Relaxed crystal structures

Ba7MgTa16O48 (Cm), relaxed in B3LYP:
{"group": "Cm", "cell": {"a": 10.85, "b": 18.591, "c": 11.389, "beta": 90.76}, "sites": [["Ba", "2a", 0, 0, 0], ["Ba", "2a", 0.0208, 0, 0.5055], ["Ba", "2a", 0.5101, 0, 0.5031], ["Ba", "4b", 0.2617, 0.2548, 0.9961], ["Ba", "4b", 0.2628, 0.2504, 0.5013], ["Mg", "2a", 0.3756, 0, 0.0436], ["Ta", "4b", 0.0109, 0.1722, 0.2484], ["Ta", "4b", 0.0144, 0.1672, 0.7487], ["Ta", "4b", 0.0156, 0.34, 0.2382], ["Ta", "4b", 0.0169, 0.3352, 0.7524], ["Ta", "4b", 0.256, 0.0852, 0.2561], ["Ta", "4b", 0.2641, 0.4162, 0.7476], ["Ta", "4b", 0.2649, 0.0847, 0.7634], ["Ta", "4b", 0.2677, 0.4178, 0.2474], ["O", "2a", 0.2164, 0, 0.6683], ["O", "2a", 0.2181, 0, 0.145], ["O", "2a", 0.2964, 0, 0.3553], ["O", "2a", 0.3156, 0, 0.8739], ["O", "2a", 0.7071, 0, 0.651], ["O", "2a", 0.7271, 0, 0.1478], ["O", "2a", 0.8253, 0, 0.8394], ["O", "2a", 0.8262, 0, 0.3468], ["O", "4b", 0.0673, 0.2497, 0.8481], ["O", "4b", 0.0668, 0.2563, 0.3414], ["O", "4b", 0.1077, 0.1016, 0.3492], ["O", "4b", 0.1122, 0.0989, 0.8527], ["O", "4b", 0.1132, 0.4069, 0.3396], ["O", "4b", 0.1219, 0.3976, 0.8475], ["O", "4b", 0.1634, 0.1534, 0.1549], ["O", "4b", 0.1632, 0.3487, 0.6478], ["O", "4b", 0.1659, 0.3491, 0.149], ["O", "4b", 0.1697, 0.1508, 0.6588], ["O", "4b", 0.3634, 0.1489, 0.3419], ["O", "4b", 0.3627, 0.3452, 0.3445], ["O", "4b", 0.3656, 0.1534, 0.8534], ["O", "4b", 0.3657, 0.3485, 0.8454], ["O", "4b", 0.4118, 0.0885, 0.1485], ["O", "4b", 0.415, 0.0957, 0.6614], ["O", "4b", 0.4151, 0.3969, 0.1491], ["O", "4b", 0.4153, 0.4001, 0.6491], ["O", "4b", 0.458, 0.2452, 0.1474], ["O", "4b", 0.4633, 0.2493, 0.6514]]}

Ba7GaTa16O48 (Cm), relaxed in B3LYP:
{"group": "Cm", "cell": {"a": 10.844, "b": 18.629, "c": 11.417, "beta": 90.45}, "sites": [["Ba", "2a", 0, 0, 0], ["Ba", "2a", 0.0109, 0, 0.5071], ["Ba", "2a", 0.5044, 0, 0.0013], ["Ba", "4b", 0.2535, 0.2481, 0.0032], ["Ba", "4b", 0.2555, 0.2472, 0.5088], ["Ga", "2a", 0.6253, 0, 0.4674], ["Ta", "4b", 0.0009, 0.3357, 0.7527], ["Ta", "4b", 0.0044, 0.168, 0.7566], ["Ta", "4b", 0.0055, 0.1691, 0.2569], ["Ta", "4b", 0.251, 0.082, 0.2566], ["Ta", "4b", 0.2535, 0.0836, 0.7561], ["Ta", "4b", 0.2544, 0.4148, 0.7457], ["Ta", "4b", 0.2566, 0.4144, 0.2497], ["Ta", "4b", 0.4993, 0.1638, 0.2634], ["O", "2a", 0.1904, 0, 0.6654], ["O", "2a", 0.1949, 0, 0.1562], ["O", "2a", 0.294, 0, 0.3544], ["O", "2a", 0.3095, 0, 0.8525], ["O", "2a", 0.7096, 0, 0.6345], ["O", "2a", 0.7148, 0, 0.1533], ["O", "2a", 0.7862, 0, 0.365], ["O", "2a", 0.8028, 0, 0.8397], ["O", "4b", 0.0542, 0.2515, 0.8536], ["O", "4b", 0.0572, 0.2521, 0.3563], ["O", "4b", 0.1014, 0.1005, 0.3545], ["O", "4b", 0.1023, 0.4048, 0.8446], ["O", "4b", 0.1027, 0.1007, 0.8557], ["O", "4b", 0.1033, 0.4067, 0.3554], ["O", "4b", 0.1534, 0.1529, 0.1595], ["O", "4b", 0.1531, 0.1525, 0.6597], ["O", "4b", 0.154, 0.3472, 0.6539], ["O", "4b", 0.154, 0.3494, 0.162], ["O", "4b", 0.349, 0.153, 0.3531], ["O", "4b", 0.3487, 0.3487, 0.8483], ["O", "4b", 0.3528, 0.3485, 0.3512], ["O", "4b", 0.3544, 0.1504, 0.857], ["O", "4b", 0.3964, 0.1022, 0.6574], ["O", "4b", 0.4046, 0.0951, 0.1634], ["O", "4b", 0.4069, 0.3999, 0.6543], ["O", "4b", 0.4077, 0.4008, 0.1576], ["O", "4b", 0.4497, 0.2466, 0.1621], ["O", "4b", 0.4509, 0.2496, 0.6574]]}

Ba7ScTa16O48 (Cm), relaxed in B3LYP:
{"group": "Cm", "cell": {"a": 10.829, "b": 18.622, "c": 11.366, "beta": 91}, "sites": [["Ba", "2a", 0, 0, 0], ["Ba", "2a", 0.0036, 0, 0.4943], ["Ba", "2a", 0.4963, 0, 0.4979], ["Ba", "4b", 0.2525, 0.2461, 0.4996], ["Ba", "4b", 0.256, 0.2489, 0.9995], ["Sc", "2a", 0.6183, 0, 0.9511], ["Ta", "4b", 0.0006, 0.168, 0.2486], ["Ta", "4b", 0.0123, 0.1671, 0.7503], ["Ta", "4b", 0.2495, 0.0835, 0.2456], ["Ta", "4b", 0.2496, 0.4143, 0.238], ["Ta", "4b", 0.2552, 0.0759, 0.7561], ["Ta", "4b", 0.2585, 0.4132, 0.7433], ["Ta", "4b", 0.4952, 0.1658, 0.7565], ["Ta", "4b", 0.4971, 0.1644, 0.2459], ["O", "2a", 0.1865, 0, 0.1538], ["O", "2a", 0.2061, 0, 0.6399], ["O", "2a", 0.3047, 0, 0.3435], ["O", "2a", 0.3443, 0, 0.8456], ["O", "2a", 0.6946, 0, 0.1221], ["O", "2a", 0.7131, 0, 0.6494], ["O", "2a", 0.7829, 0, 0.8625], ["O", "2a", 0.8012, 0, 0.3277], ["O", "4b", 0.0514, 0.2513, 0.3468], ["O", "4b", 0.0599, 0.2493, 0.8508], ["O", "4b", 0.0993, 0.1003, 0.3468], ["O", "4b", 0.0997, 0.4044, 0.3383], ["O", "4b", 0.1003, 0.4087, 0.8523], ["O", "4b", 0.1055, 0.0931, 0.8474], ["O", "4b", 0.1474, 0.3481, 0.144], ["O", "4b", 0.1483, 0.1528, 0.1505], ["O", "4b", 0.1558, 0.1544, 0.6567], ["O", "4b", 0.1566, 0.3465, 0.661], ["O", "4b", 0.3442, 0.3479, 0.3397], ["O", "4b", 0.3506, 0.1503, 0.3479], ["O", "4b", 0.3519, 0.1548, 0.8492], ["O", "4b", 0.3574, 0.3528, 0.849], ["O", "4b", 0.3938, 0.1008, 0.1485], ["O", "4b", 0.4005, 0.3996, 0.1455], ["O", "4b", 0.4072, 0.0986, 0.6544], ["O", "4b", 0.4079, 0.4021, 0.6509], ["O", "4b", 0.447, 0.2493, 0.1497], ["O", "4b", 0.447, 0.2494, 0.6572]]}
